Relaxed structures: amorphous SiO2/HfO2 with an oxide layer of 75% Zr and 25% Bi

Each slab has the added oxide between SiO2 below and HfO2 above. Learned potentials melted, quenched and relaxed it. DFT then relaxed only its middle, for up to 12 steps.

A slab (Bi2Hf24O111Si24Zr6), relaxed in r2SCAN:
167
Lattice="10.5 0 0 0 10.5 0 0 0 29" pbc="T T F"
O 3.78 10.468 5.091
O 1.109 0.936 5.17
O 9.047 0.356 5.381
O 6.567 9.819 5.35
O 8.426 7.992 5.508
Si 2.573 0.771 5.851
Si 8.095 9.594 5.882
Si 10.237 1.318 6.005
O 10.096 2.97 6.015
O 6.473 6.124 6.007
Si 5.128 10.182 6.016
O 3.135 2.263 6.189
O 8.878 5.301 6.254
Si 7.968 6.648 6.364
O 5.051 3.951 6.535
O 5.435 1.147 6.697
O 4.681 8.892 6.901
Si 4.541 2.48 6.986
Si 9.962 4.317 6.978
Si 5.628 5.337 7.158
O 0.673 5.413 7.257
O 2.347 10.496 7.287
O 8.275 9.634 7.495
O 10.433 0.871 7.56
O 2.32 7.533 7.676
O 4.578 6.407 7.766
O 7.896 7.128 7.933
Si 3.906 7.888 7.914
O 10.276 7.886 8.139
Si 0.96 6.769 8.151
Si 1.273 0.52 8.391
O 9.624 3.639 8.424
O 6.603 4.826 8.356
Si 8.754 8.41 8.447
O 4.354 2.448 8.592
O 1.81 2.016 8.842
O 3.986 8.509 9.389
Si 3.059 2.796 9.48
O 2.766 4.39 9.509
O 6.923 2.468 9.682
O 1.088 6.331 9.713
Si 6.875 4.109 9.82
O 0.836 10.419 9.816
Si 9.594 3.428 9.986
O 8.634 8.599 10.008
O 9.611 1.88 10.437
O 8.38 4.407 10.411
Si 1.678 5.069 10.49
O 0.418 4.029 10.716
Si 3.587 8.716 10.936
O 7.601 0.133 11.05
O 5.278 0.909 10.953
Si 6.764 1.477 10.987
O 3.251 2.411 11.027
Si 0.176 0.783 11.091
O 5.981 4.465 11.164
O 3.074 10.227 11.213
Si 8.537 9.39 11.414
O 2.428 7.773 11.51
Si 3.863 1.052 11.674
O 4.987 8.451 11.727
O 9.932 10.082 11.873
O 2.12 5.121 12.068
O 1.016 1.63 12.18
O 7.064 2.376 12.318
O 8.082 8.376 12.552
Si 6.532 3.895 12.652
O 10.288 6.514 13.006
Bi 0.81 3.575 13.079
Zr 1.686 7.084 13.223
O 3.975 1.205 13.253
O 7.757 4.757 13.27
Si 5.225 8.065 13.259
Zr 8.384 6.69 13.601
O 6.224 6.82 13.564
O 5.319 3.714 13.761
O 3.852 7.347 13.874
O 5.734 9.346 14.118
O 1.389 8.717 14.381
O 2.057 2.615 14.713
O 1.711 5.518 14.753
Zr 4.136 2.341 14.851
Bi 4.913 5.934 15.221
O 8.424 7.227 15.54
Zr 5.915 9.614 16.049
O 4.531 0.695 16.13
O 0.064 0.521 16.206
O 9.857 3.679 16.23
O 4.048 3.835 16.22
Zr 0.95 9.169 16.178
Zr 0.788 2.415 16.325
Si 1.659 6.035 16.272
O 3.017 6.924 16.438
O 5.44 7.722 16.439
O 0.464 7.142 16.536
O 7.617 9.853 17.101
O 1.786 4.944 17.502
Hf 8.85 7.162 17.454
O 2.399 9.419 17.625
O 7.556 5.45 17.675
O 2.381 2.144 17.762
O 7.789 2.165 17.922
O 10.082 9.061 17.96
O 4.762 5.72 18.143
Hf 3.978 7.618 18.082
O 5.026 9.43 18.102
Hf 9.017 0.465 18.152
O 4.944 2.247 18.238
O 10.301 2.163 18.203
Hf 3.756 3.922 18.217
Hf 8.961 3.908 18.184
Hf 3.783 0.578 18.301
O 9.931 5.714 18.311
O 7.566 7.622 19.067
O 2.33 7.318 19.239
Hf 6.417 5.682 19.409
Hf 6.485 2.229 19.539
Hf 1.038 5.66 19.51
Hf 1.056 9.103 19.507
Hf 1.235 2.188 19.615
Hf 6.459 9.229 19.592
O 7.66 0.346 19.678
O 2.362 0.419 19.733
O 2.358 3.933 19.736
O 7.594 3.98 19.75
O 10.325 0.329 19.917
O 5.137 7.517 19.947
O 5.096 0.473 20.014
O 10.322 3.892 19.976
O 5.121 4.001 19.959
O 10.472 7.469 20.082
O 1.018 2.191 21.64
O 6.271 2.191 21.646
O 1.021 5.687 21.638
O 6.271 5.692 21.647
O 1.02 9.188 21.64
O 6.274 9.188 21.645
O 3.746 2.193 21.842
O 8.992 2.192 21.834
O 3.744 5.694 21.841
O 8.994 5.694 21.833
O 3.743 9.195 21.842
O 8.995 9.192 21.834
Hf 4.859 0.443 22.133
Hf 10.109 0.443 22.122
Hf 4.86 3.945 22.131
Hf 10.108 3.943 22.12
Hf 4.858 7.445 22.132
Hf 10.11 7.443 22.121
Hf 2.272 2.192 23.226
Hf 7.525 2.19 23.228
Hf 2.272 5.69 23.227
Hf 7.527 5.693 23.228
Hf 2.27 9.191 23.228
Hf 7.528 9.189 23.228
O 0.979 0.442 23.595
O 6.233 0.442 23.603
O 8.675 0.441 23.649
O 0.979 3.943 23.594
O 6.232 3.945 23.603
O 8.673 3.943 23.646
O 0.978 7.442 23.595
O 6.232 7.447 23.602
O 3.419 0.443 23.657
O 3.42 3.943 23.654
O 3.418 7.443 23.655
O 8.675 7.441 23.651

A slab (Bi2Hf24O111Si24Zr6), relaxed in r2SCAN:
167
Lattice="10.5 0 0 0 10.5 0 0 0 29" pbc="T T F"
O 0.8 4.905 5.132
O 2.121 7.28 5.115
O 3.674 9.359 5.421
O 4.831 1.484 5.525
O 0.813 2.128 5.477
O 10.127 7.461 5.487
O 3.021 3.514 5.592
Si 0.868 6.426 5.699
O 6.137 9.443 5.756
Si 1.425 3.586 5.88
O 0.05 10.174 5.89
Si 4.831 10.38 5.999
Si 3.241 7.932 6.087
Si 4.372 2.923 6.281
O 5.405 4.219 6.265
O 4.287 6.705 6.272
Si 9.913 8.779 6.44
O 6.742 6.724 6.508
Si 0.687 0.964 6.627
O 8.355 8.876 6.67
Si 6.857 8.357 6.752
Si 5.452 5.758 6.879
O 1.055 6.288 7.318
O 2.126 0.716 7.369
O 1.073 3.748 7.455
O 2.691 8.242 7.605
O 4.603 10.493 7.592
O 4.023 2.496 7.824
O 10.264 1.556 7.851
O 0.096 8.623 7.902
Si 3.498 0.993 8.222
Si 1.317 7.613 8.208
O 6.269 8.581 8.238
O 5.309 5.519 8.485
Si 0.381 2.865 8.61
Si 5.635 7.184 9.222
O 10.071 3.869 9.585
O 3.441 0.787 9.806
O 1.352 2.345 9.826
O 1.579 7.421 9.763
O 8.445 0.345 9.978
O 4.263 7.655 10.016
O 6.83 6.83 10.219
Bi 10.074 9.693 10.374
O 9.237 7.851 10.528
O 5.847 0.462 10.552
Si 2.812 7.748 10.814
Si 0.621 3.434 10.855
Si 4.438 1.048 11.077
Si 8.166 6.77 11.133
Si 7.331 0.5 11.176
O 1.721 4.5 11.33
O 8.912 5.374 11.384
O 2.283 9.164 11.436
O 4.603 2.585 11.48
O 10.256 2.829 12.012
O 2.682 6.741 12.039
O 7.517 9.658 12.045
O 7.604 1.792 12.055
O 6.527 4.321 12.076
O 3.908 0.305 12.41
Zr 8.385 3.618 12.356
Si 2.567 5.206 12.517
Si 5.204 3.603 12.606
O 4.051 4.721 12.726
O 7.791 7.203 12.672
Si 2.593 9.981 12.867
O 1.365 0.491 13.283
Si 7.548 8.707 13.345
O 1.792 5.017 13.935
Bi 9.757 6.381 13.983
O 2.792 8.938 14.039
O 5.448 2.987 14.091
O 8.938 4.325 14.145
O 6.167 8.681 14.145
O 8.96 8.97 14.09
Si 0.959 1.246 14.72
O 10 1.917 14.805
O 2.04 2.488 14.893
Si 2.041 4.072 15.302
O 8.392 6.797 15.473
O 0.503 7.853 15.5
O 1.032 0.129 15.93
O 3.522 4.43 15.939
Zr 5.719 3.327 16.037
Zr 9.088 3.293 15.979
Zr 2.303 8.685 15.98
O 7.421 1.997 16.113
O 0.664 4.456 16.145
O 3.964 7.379 16.085
Hf 9.19 8.512 16.101
Zr 5.575 8.766 16.059
O 7.311 4.503 16.226
O 7.476 9.649 16.241
O 4.045 10.056 16.231
O 6.136 7.285 17.513
Hf 7.577 0.658 17.64
O 9.475 1.814 17.644
O 5.331 2.008 17.568
Hf 3.835 5.952 17.57
O 1.976 7.084 17.606
O 9.267 7.065 17.8
O 2.271 1.724 17.922
O 9.245 4.438 17.872
O 5.501 4.666 17.875
O 9.404 9.733 17.863
Hf 7.48 5.74 18.011
O 2.195 9.61 17.966
O 5.811 9.905 18.061
Hf 0.594 0.542 18.201
Zr 3.945 0.463 18.201
O 2.305 4.696 18.221
Hf 0.498 5.674 18.186
O 4.057 7.194 19.213
O 7.431 1.953 19.271
Hf 9.219 3.038 19.433
Hf 5.622 3.182 19.421
Hf 5.879 8.367 19.43
Hf 2.323 3.106 19.475
Hf 2.246 8.228 19.462
Hf 9.235 8.351 19.483
O 7.504 7.111 19.628
O 0.466 1.931 19.686
O 4.038 1.885 19.733
O 0.505 7.124 19.683
O 7.452 4.46 19.754
O 0.394 4.443 19.854
O 7.584 9.639 19.886
O 0.511 9.703 19.873
O 3.959 9.652 19.878
O 4.027 4.38 19.979
O 2.248 3.272 21.54
O 5.745 3.274 21.542
O 9.247 3.268 21.544
O 2.248 8.52 21.556
O 5.746 8.521 21.556
O 9.247 8.517 21.554
O 2.248 0.546 21.743
O 5.75 0.546 21.745
O 9.248 0.541 21.748
O 2.247 5.798 21.741
O 5.753 5.798 21.745
O 9.25 5.796 21.741
Hf 0.498 4.683 22.026
Hf 3.999 4.686 22.026
Hf 7.5 4.684 22.029
Hf 0.499 9.932 22.039
Hf 3.998 9.933 22.039
Hf 7.497 9.931 22.041
Hf 2.249 2.022 23.125
Hf 5.749 2.022 23.126
Hf 9.249 2.017 23.128
Hf 2.249 7.265 23.135
Hf 5.75 7.267 23.137
Hf 9.25 7.264 23.135
O 0.501 3.312 23.496
O 3.995 3.314 23.497
O 7.494 3.311 23.498
O 0.499 8.559 23.511
O 3.997 8.559 23.511
O 7.494 8.558 23.512
O 0.499 0.874 23.558
O 3.999 0.875 23.556
O 7.499 0.873 23.561
O 0.498 6.118 23.556
O 3.998 6.119 23.555
O 7.504 6.118 23.559

A slab (Bi2Hf24O111Si24Zr6), relaxed in r2SCAN:
167
Lattice="10.5 0 0 0 10.5 0 0 0 29" pbc="T T F"
O 8.537 1.519 5.065
O 7.627 9.33 5.101
O 7.318 6.586 5.167
O 8.149 4.062 5.34
O 9.685 7.836 5.297
O 0.241 3.421 5.408
O 1.026 5.926 5.571
Si 9.214 2.897 5.724
O 5.529 4.662 5.712
Si 8.112 7.9 5.731
Si 7.677 0.293 5.796
Si 7.079 5.138 5.901
O 2.837 4.144 5.959
Si 0.442 7.311 6.15
O 6.146 0.677 6.229
Si 1.261 4.443 6.209
O 1.574 8.473 6.416
Si 4.309 4.074 6.638
O 4.557 2.524 6.95
O 8.451 0.153 7.213
O 9.367 2.627 7.322
O 7.882 7.853 7.352
Si 5.653 1.527 7.548
O 7.405 5.312 7.493
O 10.353 6.924 7.601
O 3.285 7.091 7.713
O 0.984 4.418 7.829
Si 2.449 8.462 7.799
Si 8.473 1.536 8.082
O 4.376 4.827 8.072
O 3.362 9.729 8.147
O 7.002 2.208 8.152
Si 7.291 6.694 8.341
O 5.745 7.101 8.49
Si 4.351 6.326 8.648
O 5.1 0.799 8.896
O 2.569 1.48 9.228
Si 9.904 6.896 9.168
O 1.63 8.343 9.215
Si 3.644 0.25 9.32
Si 1.035 4.447 9.446
O 8.323 6.533 9.52
O 8.932 1.36 9.588
O 0.098 5.664 9.917
O 0.591 2.996 10.016
O 9.875 8.251 10.106
O 2.399 4.728 10.26
O 4.232 6.398 10.259
Si 1.562 1.783 10.443
O 0.56 0.471 10.735
O 3.349 9.973 10.698
Si 9.45 0.894 11.016
Zr 1.706 8.871 11.205
Si 3.112 5.796 11.271
O 8.6 10.081 11.396
Si 9.012 8.538 11.465
O 2.405 2.027 11.785
O 2.216 7.056 11.754
O 7.663 7.772 11.945
O 9.417 1.881 12.255
O 3.765 5.031 12.54
O 10.22 8.327 12.536
O 5.823 9.634 12.71
O 2.158 10.059 13.034
Si 2.731 1.083 13.058
Si 6.604 8.282 13.11
O 4.319 1.223 13.379
Bi 5.644 5.003 13.381
O 5.633 7.068 13.513
O 7.015 1.373 13.616
Si 5.697 0.422 13.738
Zr 8.983 1.574 14.224
O 1.813 1.745 14.271
O 8.995 6.033 14.3
O 7.587 8.676 14.381
O 9.989 10.275 14.406
Zr 9.589 8.002 14.5
O 10.055 3.425 14.556
Si 9.221 4.691 15.155
O 1.004 7.754 15.211
O 5.588 10.263 15.227
O 5.296 4.62 15.481
Bi 1.339 10.39 15.503
O 7.806 3.945 15.576
O 2.345 4.794 15.61
Hf 1.464 3.042 15.899
O 8.117 1.007 15.998
Zr 7.294 9.848 16.25
Si 6.347 3.699 16.327
O 0.103 1.565 16.412
O 10.2 5.182 16.393
Hf 1.581 6.357 16.404
O 9.061 8.53 16.427
O 2.84 1.79 16.582
O 5.805 2.218 16.657
O 3.182 6.809 17.746
Zr 4.321 1.403 17.835
O 6.407 4.302 17.866
O 5.877 9.988 17.92
O 1.052 3.621 17.992
O 3.255 10.042 17.957
O 0.591 6.827 18.137
O 0.502 10.062 18.096
O 8.801 3.19 18.175
O 8.597 6.628 18.249
O 5.755 6.938 18.174
O 8.45 10.232 18.176
Hf 9.717 1.351 18.285
O 3.836 3.372 18.366
Hf 4.546 5.212 18.422
Hf 9.589 8.456 18.436
Zr 9.752 4.948 18.525
Hf 4.461 8.514 18.497
O 2.995 1.429 19.643
Hf 7.186 3.223 19.606
Hf 2.126 3.277 19.637
Hf 1.861 10.251 19.579
Hf 7.152 6.688 19.662
Hf 1.83 6.812 19.745
Hf 7.024 10.336 19.669
O 5.726 1.581 19.815
O 3.041 5.191 19.845
O 0.482 1.544 19.919
O 8.247 1.496 19.891
O 2.989 8.466 19.905
O 8.133 8.499 19.88
O 8.245 4.925 20.014
O 0.499 5.064 20.135
O 5.67 5.072 20.107
O 0.418 8.482 20.125
O 5.611 8.661 20.135
O 6.822 3.291 21.743
O 6.821 6.796 21.745
O 6.82 10.302 21.741
O 1.575 3.287 21.763
O 1.573 6.791 21.766
O 1.575 10.293 21.765
O 4.293 3.294 21.947
O 4.291 6.795 21.943
O 4.291 10.295 21.945
O 9.547 10.291 21.949
O 9.547 3.288 21.951
O 9.548 6.792 21.953
Hf 0.165 1.54 22.245
Hf 5.41 1.545 22.225
Hf 0.162 5.04 22.248
Hf 5.409 5.045 22.226
Hf 0.163 8.543 22.248
Hf 5.408 8.546 22.224
Hf 2.829 3.291 23.345
Hf 8.07 3.289 23.331
Hf 2.83 6.792 23.346
Hf 8.071 6.793 23.332
Hf 2.83 10.293 23.346
Hf 8.071 10.293 23.33
O 1.534 1.544 23.723
O 6.778 1.549 23.702
O 1.533 5.042 23.722
O 6.777 5.047 23.699
O 1.534 8.544 23.723
O 6.778 8.552 23.695
O 3.979 1.541 23.763
O 9.22 1.539 23.764
O 3.977 5.044 23.761
O 9.217 5.04 23.763
O 3.978 8.542 23.762
O 9.218 8.543 23.765

A slab (Bi2Hf24O111Si24Zr6), relaxed in r2SCAN:
167
Lattice="10.5 0 0 0 10.5 0 0 0 29" pbc="T T F"
O 0.289 7.352 5.129
O 8.168 8.371 5.128
O 7.539 0.433 5.287
O 8.546 5.795 5.337
O 2.95 8.216 5.334
O 5.524 9.154 5.259
O 7.878 3.098 5.663
Si 9.219 7.242 5.662
Si 7.068 9.426 5.729
O 3.415 0.221 5.99
O 10.325 4.081 6.034
Si 4.06 9.236 5.988
O 9.895 1.526 6.056
Si 1.636 7.568 6.055
Si 8.265 1.59 6.165
O 1.94 2.366 6.183
Si 8.732 4.411 6.156
Si 0.412 2.685 6.599
O 2.099 6.208 6.828
Si 2.875 1.327 7.033
O 1.203 8.597 7.245
O 9.375 7.399 7.279
O 7.112 9.356 7.361
O 4.313 8.902 7.54
O 7.849 1.303 7.743
O 4.19 2.051 7.679
O 8.316 4.594 7.699
Si 10.303 8.498 8.043
O 9.588 9.929 7.993
O 1.874 0.763 8.223
O 0.317 2.795 8.228
O 5.764 4.244 8.229
O 3.12 4.274 8.253
Si 2.657 5.803 8.303
Si 8.041 10.284 8.329
Si 4.426 3.384 8.582
O 3.954 6.67 8.759
Si 7.239 4.492 8.888
Si 4.255 8.237 9.003
Si 0.88 1.63 9.212
O 1.522 5.966 9.416
O 10.448 8.066 9.582
O 7.49 5.822 9.825
O 7.482 3.254 9.909
O 5.588 8.547 9.877
O 3.055 8.793 9.915
O 7.612 10.158 9.863
O 10.156 0.916 10.061
O 4.467 2.986 10.129
O 1.833 2.161 10.406
Si 0.63 6.849 10.412
Si 6.26 9.772 10.697
O 5.282 0.554 10.771
O 9.996 5.832 10.942
Si 8.397 5.93 11.189
Si 4.833 2.007 11.348
Si 7.496 3.161 11.532
Si 2.569 8.795 11.462
O 1.788 10.215 11.55
Si 9.673 0.914 11.628
O 1.507 7.544 11.597
Si 1.992 1.304 11.789
O 8.459 1.919 11.851
O 8.214 7.365 11.891
O 6.029 2.782 12.119
O 7.971 4.624 12.091
O 6.754 9.409 12.191
O 3.492 1.753 12.253
O 9.374 9.895 12.287
O 0.487 1.508 12.48
O 3.639 8.831 12.638
Si 8.156 8.769 12.726
O 2.217 0.647 14.242
O 5.536 0.809 14.168
O 9.286 1.201 14.349
O 8.226 8.411 14.277
Zr 4.129 10.036 14.323
Zr 0.294 10.475 14.33
Bi 5.612 6.472 14.926
O 0.261 8.605 15.053
O 4.805 8.363 15.186
O 7.255 3.098 15.455
O 3.949 2.856 15.562
Hf 5.732 1.902 15.827
O 0.274 6.18 15.901
Zr 8.905 2.133 16.015
O 0.447 3.194 16.005
Bi 2.15 7.439 15.969
Zr 9.183 7.562 16.001
Zr 2.276 2.034 16.064
O 3.968 5.855 16.089
O 7.413 6.39 16.138
O 3.82 0.306 16.236
O 0.497 0.554 16.232
O 7.421 0.662 16.332
Hf 0.398 4.692 17.384
O 9.184 9.014 17.543
O 2.331 3.764 17.633
O 8.963 3.821 17.595
O 2.125 9.034 17.721
O 5.707 3.987 17.796
O 5.567 1.341 17.934
O 2.032 6.34 17.865
O 9.244 6.372 17.909
O 2.172 1.203 18.03
O 5.67 9.314 17.99
O 9.213 1.204 18.051
Zr 3.979 5.18 18.099
Hf 7.382 5.27 18.122
O 5.66 6.491 18.083
Hf 0.421 10.445 18.197
Hf 7.363 10.449 18.215
Hf 3.929 10.375 18.259
O 0.4 3.737 19.324
Hf 2.171 2.646 19.49
Hf 5.672 2.671 19.471
Hf 9.16 2.664 19.481
Hf 2.08 7.693 19.471
Hf 9.24 7.709 19.462
Hf 5.681 7.883 19.483
O 7.442 3.767 19.645
O 7.538 8.919 19.61
O 0.373 8.987 19.591
O 3.911 3.728 19.657
O 3.831 8.9 19.663
O 0.446 1.217 19.907
O 3.914 1.181 19.907
O 7.358 1.21 19.869
O 3.81 6.396 19.856
O 7.471 6.411 19.872
O 0.421 6.504 19.995
O 2.161 2.349 21.578
O 5.658 2.345 21.577
O 9.161 2.343 21.577
O 2.154 7.597 21.573
O 5.66 7.594 21.575
O 9.163 7.594 21.575
O 2.159 5.07 21.768
O 5.661 5.069 21.768
O 9.16 5.066 21.764
O 2.161 10.322 21.769
O 5.66 10.319 21.767
O 9.16 10.318 21.766
Hf 0.411 0.938 22.06
Hf 3.911 0.939 22.061
Hf 7.411 0.936 22.059
Hf 0.409 6.188 22.057
Hf 3.91 6.186 22.056
Hf 7.412 6.185 22.057
Hf 2.159 3.603 23.161
Hf 5.66 3.601 23.16
Hf 9.16 3.601 23.159
Hf 2.158 8.851 23.157
Hf 5.659 8.851 23.157
Hf 9.16 8.85 23.158
O 0.41 2.311 23.532
O 3.911 2.311 23.533
O 7.409 2.31 23.529
O 0.409 7.559 23.531
O 3.906 7.561 23.524
O 7.412 7.56 23.527
O 0.408 4.752 23.586
O 3.909 4.753 23.586
O 7.411 4.752 23.587
O 0.409 10.002 23.587
O 3.91 10.001 23.586
O 7.409 10.001 23.586

A slab (Bi2Hf24O111Si24Zr6), relaxed in r2SCAN:
167
Lattice="10.5 0 0 0 10.5 0 0 0 29" pbc="T T F"
O 8.62 4.161 5.002
O 5.714 4.137 5.194
O 0.747 5.16 5.16
O 2.702 7.331 5.287
O 5.277 7.773 5.474
O 3.892 2.138 5.622
O 7.341 6.293 5.611
Si 7.195 4.681 5.672
Si 10.064 4.243 5.821
O 3.81 9.864 5.799
O 3.202 4.806 5.91
Si 2.022 5.938 5.877
Si 4.367 3.67 6.044
Si 3.845 8.242 6.041
O 0.061 2.708 6.17
Si 6.628 7.547 6.327
O 7.486 8.92 6.26
O 9.301 0.423 6.44
Si 3.911 0.792 6.58
Si 8.727 9.537 7.091
O 7.202 4.192 7.21
O 9.757 8.275 7.173
Si 9.943 1.676 7.295
O 9.688 4.899 7.273
O 1.394 6.51 7.259
O 2.667 0.768 7.59
O 5.21 1.019 7.576
O 4.679 3.568 7.634
O 3.847 7.892 7.645
O 6.277 7.185 7.894
Si 0.535 7.675 7.98
Si 8.517 4.153 8.13
O 8.979 2.593 8.246
O 1.433 8.998 8.223
O 0.371 0.977 8.426
O 8.257 10.079 8.541
Si 1.675 0.043 8.627
Si 5.148 2.332 8.562
Si 4.896 7.31 8.752
O 6.667 2.342 8.995
O 4.564 5.893 9.449
O 0.155 7.119 9.498
O 8.204 4.258 9.749
O 4.299 2.324 9.923
O 4.615 8.441 9.92
O 2.133 0.163 10.146
Si 7.562 2.772 10.248
Si 8.555 10.371 10.191
O 2.139 5.727 10.466
O 8.507 1.48 10.58
O 10.116 9.874 10.66
Si 3.722 5.641 10.831
Si 1.027 6.835 10.842
O 1.923 8.344 11.061
O 7.487 9.572 11.074
Si 1.135 9.975 11.228
Si 3.683 8.406 11.271
Si 4.833 2.864 11.377
O 6.467 3.029 11.429
O 4.177 4.331 11.566
O 3.962 6.907 11.825
O 0.299 6.531 12.231
O 4.157 9.536 12.256
O 4.256 1.931 12.499
O 1.517 10.494 12.637
Bi 6.405 8.703 12.738
Zr 3.733 0.698 13.912
Si 0.652 6.382 13.898
O 5.95 10.424 13.864
O 1.921 7.41 14.023
O 1.042 4.871 14.316
O 8.128 9.26 14.265
O 4.595 7.965 14.513
O 2.108 1.803 14.617
O 9.893 6.968 14.726
Bi 0.551 0.092 14.77
Si 3.028 8.087 15.01
Si 7.172 10.464 14.966
O 7.904 1.373 15.077
O 5.132 5.064 15.127
O 2.65 9.691 15.101
O 4.766 1.619 15.309
Zr 1.32 3.42 15.743
Zr 8.7 8.054 15.934
O 0.04 1.747 16.018
Zr 5.059 3.361 16.103
O 7.089 6.991 16.119
Zr 5.138 6.722 16.16
O 3.151 7.36 16.432
O 6.927 9.75 16.391
O 3.11 3.976 16.527
O 10.235 9.365 16.468
Zr 8.721 2.387 16.642
O 10.045 4.058 16.624
O 6.997 3.603 16.693
O 8.57 0.681 18.039
O 5.082 5.627 18.049
O 1.629 0.412 18.233
O 5.101 8.35 18.199
O 8.541 8.439 18.189
O 4.978 0.374 18.275
O 1.469 3.137 18.282
O 4.956 3.138 18.279
O 1.491 5.644 18.328
O 8.535 5.671 18.348
O 1.558 8.457 18.439
Hf 6.731 9.75 18.455
Hf 10.4 9.712 18.491
O 8.592 3.184 18.571
Hf 3.181 4.455 18.584
Hf 6.855 4.476 18.641
Hf 10.292 4.535 18.683
Hf 3.275 9.724 18.664
Hf 1.531 1.806 19.807
Hf 5.022 1.786 19.816
Hf 1.533 7.055 19.839
Hf 5.063 7.09 19.804
Hf 8.531 7.123 19.818
Hf 8.563 1.726 19.916
O 6.811 0.675 19.966
O 10.291 0.668 19.994
O 3.35 5.971 19.978
O 3.283 0.669 20.113
O 6.738 5.968 20.062
O 10.271 5.999 20.137
O 3.252 3.216 20.24
O 6.802 8.508 20.21
O 10.216 8.503 20.233
O 6.716 3.216 20.265
O 10.355 3.218 20.319
O 3.373 8.493 20.278
O 1.534 2.083 21.945
O 5.033 2.088 21.942
O 8.541 2.083 21.944
O 5.037 7.337 21.95
O 1.538 7.332 21.952
O 8.546 7.332 21.953
O 1.536 4.611 22.145
O 5.037 4.615 22.137
O 8.538 4.611 22.142
O 1.533 9.86 22.147
O 5.035 9.862 22.142
O 8.538 9.858 22.146
Hf 3.287 3.5 22.426
Hf 6.786 3.501 22.425
Hf 10.287 3.498 22.43
Hf 3.284 8.748 22.435
Hf 6.785 8.749 22.434
Hf 10.287 8.746 22.438
Hf 1.534 0.837 23.532
Hf 5.034 0.838 23.526
Hf 8.536 0.835 23.53
Hf 1.537 6.083 23.537
Hf 5.039 6.084 23.532
Hf 8.54 6.082 23.535
O 3.284 2.133 23.901
O 6.783 2.132 23.896
O 10.285 2.131 23.906
O 3.286 7.38 23.908
O 6.788 7.38 23.906
O 10.29 7.378 23.915
O 3.29 4.938 23.954
O 6.787 4.938 23.953
O 10.286 4.936 23.958
O 3.285 10.192 23.957
O 6.783 10.191 23.955
O 10.284 10.19 23.96
